Relaxed structures: Fm-3m Cs2GeF6(111) on 4H SiC(0001)A

1 cell of Cs2GeF6(111) on 4 of SiC(0001)A, with [1-10] along [11-20]; the film is strained by −1.6% and −1.6% in the plane and +1.5% along its normal. The learned potential PET-MAD placed the film on the substrate, for up to three pairs of terminations. DFT then relaxed up to 6 Å on each side of the interface, with the rest of the substrate held and the rest of the film rigid, and the same atoms of each slab alone.

The interface (40 C, 8 Cs, 24 F, 4 Ge and 40 Si atoms), relaxed in r2SCAN+rVV10:
116
Lattice="6.1479 0 0 -3.074 5.3243 0 0 0 57.6" pbc="T T F"
Si 3.072 1.773 6.628
C 1.629 0.942 7.556
C 4.512 0.941 7.554
C 3.071 3.441 7.551
C -0.004 3.549 7.69
Si 3.071 5.324 7.9
Si -1.455 2.71 8.248
Si 1.448 2.712 8.247
Si -0.003 5.225 8.248
C 3.073 5.324 9.955
C 3.073 0.009 10.127
C 1.545 2.656 10.126
C 4.6 2.656 10.126
Si -0.001 1.761 10.692
Si 3.073 1.773 10.726
Si -1.55 4.443 10.693
Si 1.548 4.443 10.693
C 0 1.775 12.595
C 3.074 1.775 12.595
C -1.537 4.437 12.595
C 1.537 4.437 12.595
Si 0 0 13.218
Si 3.074 0 13.218
Si -1.537 2.662 13.218
Si 1.537 2.662 13.218
C 0 0 15.104
C 3.074 0 15.104
C -1.537 2.662 15.104
C 1.537 2.662 15.104
Si 1.537 0.887 15.735
Si 4.611 0.887 15.735
Si 0 3.549 15.735
Si 3.074 3.549 15.735
C 1.537 0.887 17.627
C 4.611 0.887 17.627
C 0 3.549 17.627
C 3.074 3.549 17.627
Si 0 0 18.25
Si 3.074 0 18.25
Si -1.537 2.662 18.25
Si 1.537 2.662 18.25
C 0 0 20.136
C 3.074 0 20.136
C -1.537 2.662 20.136
C 1.537 2.662 20.136
Si 0 1.775 20.766
Si 3.074 1.775 20.766
Si -1.537 4.437 20.766
Si 1.537 4.437 20.766
C 0 1.775 22.658
C 3.074 1.775 22.658
C -1.537 4.437 22.658
C 1.537 4.437 22.658
Si 0 0 23.281
Si 3.074 0 23.281
Si -1.537 2.662 23.281
Si 1.537 2.662 23.281
C 0 0 25.167
C 3.074 0 25.167
C -1.537 2.662 25.167
C 1.537 2.662 25.167
Si 1.537 0.888 25.809
Si 4.611 0.882 25.793
Si 0.005 3.553 25.793
Si 3.069 3.553 25.793
C 1.538 0.892 27.677
C 4.611 0.888 27.694
C 0.004 3.557 27.695
C 3.07 3.557 27.695
Si -1.537 2.668 28.241
Si 6.136 0 28.354
Si 1.536 2.68 28.353
Si 0.012 5.323 28.355
C 0.006 0.013 30.236
C 3.069 0.011 30.235
C -1.539 2.672 30.193
C 1.536 2.666 30.237
Si 0.047 1.757 30.498
Si 3.024 1.754 30.496
Si -1.536 4.504 30.501
Cs 1.537 4.465 32.758
F -0.248 1.948 32.937
F 3.322 1.948 32.94
F -1.537 4.181 32.918
Ge -1.537 2.7 33.976
F 4.612 1.247 35.035
F -0.272 3.44 35.019
F 3.348 3.44 35.02
Cs 1.538 0.935 35.321
Cs -1.534 2.738 37.847
F 0.316 0.165 38.112
F 2.845 0.303 38.111
F 1.459 2.425 38.113
Ge 1.54 0.964 39.169
F 0.235 1.624 40.227
F 2.766 1.764 40.226
F -1.455 4.827 40.225
Cs 1.54 4.513 40.491
Cs 1.54 0.963 43.023
F 4.533 0.65 43.289
F 0.316 3.715 43.288
F 2.845 3.853 43.287
Ge 1.54 4.513 44.345
F 1.619 3.052 45.402
F 0.235 5.174 45.403
F 2.766 5.313 45.402
Cs -1.534 2.738 45.667
Cs 1.539 4.513 48.197
F -0.262 2.001 48.534
F 3.336 2.001 48.535
F -1.539 4.21 48.536
Ge -1.536 2.738 49.593
F 4.612 1.252 50.611
F -0.249 3.48 50.611
F 3.325 3.479 50.613
Cs 1.542 0.96 50.88

The strained slab of Fm-3m Cs2GeF6(111) alone (8 Cs, 24 F and 4 Ge atoms), relaxed in r2SCAN+rVV10:
36
Lattice="6.1479 0 0 -3.074 5.3243 0 0 0 32" pbc="T T F"
Cs 1.554 4.73 6.876
F -0.24 2.21 7.147
F -1.526 4.441 7.149
F 3.335 2.212 7.152
Ge -1.524 2.955 8.169
F 4.625 1.482 9.225
F -0.246 3.69 9.222
F 3.352 3.692 9.231
Cs 1.554 1.178 9.56
Cs -1.514 2.943 12.091
F 0.336 0.37 12.355
F 2.866 0.508 12.355
F 1.479 2.63 12.357
Ge 1.561 1.169 13.413
F 0.256 1.829 14.47
F 2.787 1.968 14.47
F -1.434 5.031 14.469
Cs 1.56 4.717 14.735
Cs 1.56 1.168 17.267
F 4.553 0.855 17.533
F 0.336 3.919 17.532
F 2.866 4.058 17.531
Ge 1.561 4.718 18.589
F 3.329 0.054 19.647
F 5.861 0.194 19.646
F 1.64 3.256 19.645
Cs -1.514 2.943 19.911
Cs 1.559 4.717 22.441
F -0.242 2.206 22.778
F 3.357 2.206 22.779
F -1.518 4.415 22.78
Ge -1.515 2.943 23.837
F 4.632 1.457 24.855
F -0.229 3.684 24.855
F 3.345 3.683 24.857
Cs 1.562 1.164 25.124

The interface (40 C, 8 Cs, 24 F, 4 Ge and 40 Si atoms), relaxed in r2SCAN+rVV10:
116
Lattice="6.1479 0 0 -3.074 5.3243 0 0 0 60.48" pbc="T T F"
C 1.532 0.915 7.813
C 0.015 3.538 7.824
C 3.045 3.537 7.818
Si 1.531 2.664 8.244
Si -1.545 2.845 8.319
Si -2.903 5.225 8.328
Si -0.171 5.233 8.321
C 3.09 0.01 10.228
C 6.129 0.01 10.23
C 4.609 2.639 10.229
C 1.536 2.662 10.235
Si 0.011 1.781 10.835
Si 3.061 1.78 10.836
Si -1.537 4.435 10.838
Si 1.536 4.423 10.835
C 0 1.775 12.732
C 3.074 1.775 12.732
C -1.537 4.437 12.732
C 1.537 4.437 12.732
Si 0 0 13.355
Si 3.074 0 13.355
Si -1.537 2.662 13.355
Si 1.537 2.662 13.355
C 0 0 15.24
C 3.074 0 15.24
C -1.537 2.662 15.24
C 1.537 2.662 15.24
Si 1.537 0.887 15.871
Si 4.611 0.887 15.871
Si 0 3.549 15.871
Si 3.074 3.549 15.871
C 1.537 0.887 17.763
C 4.611 0.887 17.763
C 0 3.549 17.763
C 3.074 3.549 17.763
Si 0 0 18.386
Si 3.074 0 18.386
Si -1.537 2.662 18.386
Si 1.537 2.662 18.386
C 0 0 20.272
C 3.074 0 20.272
C -1.537 2.662 20.272
C 1.537 2.662 20.272
Si 0 1.775 20.902
Si 3.074 1.775 20.902
Si -1.537 4.437 20.902
Si 1.537 4.437 20.902
C 0 1.775 22.794
C 3.074 1.775 22.794
C -1.537 4.437 22.794
C 1.537 4.437 22.794
Si 0 0 23.418
Si 3.074 0 23.418
Si -1.537 2.662 23.418
Si 1.537 2.662 23.418
C 0 0 25.303
C 3.074 0 25.303
C -1.537 2.662 25.303
C 1.537 2.662 25.303
Si 1.537 0.887 25.934
Si 4.611 0.887 25.934
Si 0 3.549 25.934
Si 3.074 3.549 25.934
C 1.533 0.885 27.849
C 4.608 0.868 27.826
C 0.013 3.558 27.826
C 3.055 3.557 27.826
Si 4.608 2.661 28.316
Si 1.534 2.66 28.492
Si -0.003 5.323 28.492
Si 3.069 5.322 28.492
C 4.607 2.66 30.1
C 1.533 2.675 30.439
C 0.009 5.314 30.44
C 3.051 5.311 30.443
Si -0.047 1.793 30.905
Si 3.112 1.796 30.91
Si -1.544 4.387 30.905
Si 1.53 4.433 31.297
C 4.607 2.66 31.765
Cs 0.185 3.651 34.631
F 1.44 0.826 34.654
F 5.026 0.842 34.745
F 3.247 3.923 34.745
Ge 0.182 0.099 35.73
F 0.215 1.574 36.787
F -1.598 4.714 36.787
F 2.007 4.702 36.833
Cs 3.27 1.882 37.105
Cs 0.207 0.114 39.624
F 3.36 0.429 39.888
F 1.974 2.549 39.89
F 4.505 2.689 39.887
Ge 3.28 1.889 40.945
F 2.056 1.089 42.003
F 4.586 1.226 42.002
F 3.2 3.351 42.002
Cs 0.206 3.663 42.267
Cs 3.28 1.888 44.8
F 0.286 2.204 45.065
F -1.1 4.324 45.066
F 1.431 4.463 45.064
Ge 0.206 3.664 46.122
F -1.018 2.863 47.18
F 1.512 3.001 47.178
F 0.126 5.125 47.179
Cs 0.206 0.113 47.444
Cs 0.206 3.662 49.974
F 1.481 0.847 50.311
F 5.077 0.845 50.313
F 3.28 3.963 50.312
Ge 0.206 0.112 51.37
F 0.207 1.597 52.388
F -1.582 4.693 52.388
F 1.994 4.692 52.39
Cs 3.285 1.888 52.657

The interface (40 C, 8 Cs, 24 F, 4 Ge and 40 Si atoms), relaxed in r2SCAN+rVV10:
116
Lattice="6.1479 0 0 -3.074 5.3243 0 0 0 60.48" pbc="T T F"
C 0.018 0.01 7.766
C 3.049 0.013 7.771
C 1.536 2.64 7.774
Si 1.532 0.888 8.203
Si 4.608 0.702 8.275
Si 0.149 3.639 8.272
Si 2.921 3.638 8.271
C 1.536 0.887 10.19
C 4.61 0.903 10.184
C -0.016 3.542 10.184
C 3.088 3.54 10.184
Si 0.014 0.008 10.768
Si 3.058 0.009 10.77
Si 1.536 2.645 10.769
Si 4.611 2.661 10.778
C 0 0 12.668
C 3.074 0 12.668
C -1.537 2.662 12.668
C 1.537 2.662 12.668
Si 0 1.775 13.299
Si 3.074 1.775 13.299
Si -1.537 4.437 13.299
Si 1.537 4.437 13.299
C 0 1.775 15.191
C 3.074 1.775 15.191
C -1.537 4.437 15.191
C 1.537 4.437 15.191
Si 0 0 15.814
Si 3.074 0 15.814
Si -1.537 2.662 15.814
Si 1.537 2.662 15.814
C 0 0 17.7
C 3.074 0 17.7
C -1.537 2.662 17.7
C 1.537 2.662 17.7
Si 1.537 0.887 18.33
Si 4.611 0.887 18.33
Si 0 3.549 18.33
Si 3.074 3.549 18.33
C 1.537 0.887 20.222
C 4.611 0.887 20.222
C 0 3.549 20.222
C 3.074 3.549 20.222
Si 0 0 20.845
Si 3.074 0 20.845
Si -1.537 2.662 20.845
Si 1.537 2.662 20.845
C 0 0 22.731
C 3.074 0 22.731
C -1.537 2.662 22.731
C 1.537 2.662 22.731
Si 0 1.775 23.362
Si 3.074 1.775 23.362
Si -1.537 4.437 23.362
Si 1.537 4.437 23.362
C 0 1.775 25.253
C 3.074 1.775 25.253
C -1.537 4.437 25.253
C 1.537 4.437 25.253
Si 0 0 25.877
Si 3.074 0 25.877
Si -1.537 2.662 25.877
Si 1.537 2.662 25.877
C 0.001 0.015 27.762
C -1.525 2.655 27.761
C 1.525 2.654 27.762
C 0.002 5.323 27.809
Si 3.074 3.55 28.266
Si 1.54 0.886 28.44
Si 4.611 0.888 28.44
Si 0 3.549 28.44
C 3.073 3.55 30.063
C 1.55 0.88 30.406
C 4.602 0.883 30.404
C -0.001 3.56 30.404
Si 1.585 2.687 30.873
Si 4.562 2.69 30.878
Si 3.076 5.27 30.873
Si 3.075 0 31.26
C 3.072 3.551 31.749
F -0.091 1.846 34.691
Cs 1.179 4.662 34.652
F 2.472 1.858 34.766
F -1.895 4.944 34.767
Ge 1.172 1.117 35.758
F -0.117 0.405 36.818
F 1.144 2.59 36.817
F 2.425 0.394 36.855
Cs 4.233 2.899 37.131
Cs 1.151 1.133 39.652
F 4.304 1.448 39.917
F 2.919 3.568 39.918
F -0.699 3.708 39.916
Ge 4.225 2.909 40.974
F 3 2.108 42.032
F -0.618 2.246 42.03
F -2.003 4.37 42.031
Cs 1.151 4.682 42.296
Cs 4.225 2.908 44.828
F 2.919 0.019 45.094
F 5.449 0.159 45.092
F 1.23 3.223 45.093
Ge 1.151 4.683 46.15
F 4.145 0.821 47.207
F -0.073 3.883 47.208
F 2.456 4.021 47.207
Cs 1.151 1.133 47.472
Cs 1.151 4.681 50.003
F -0.126 1.865 50.341
F 2.425 1.866 50.339
F -1.923 4.982 50.341
Ge 1.15 1.131 51.399
F -0.135 0.387 52.418
F 2.437 0.388 52.416
F 1.151 2.616 52.416
Cs 4.229 2.908 52.686
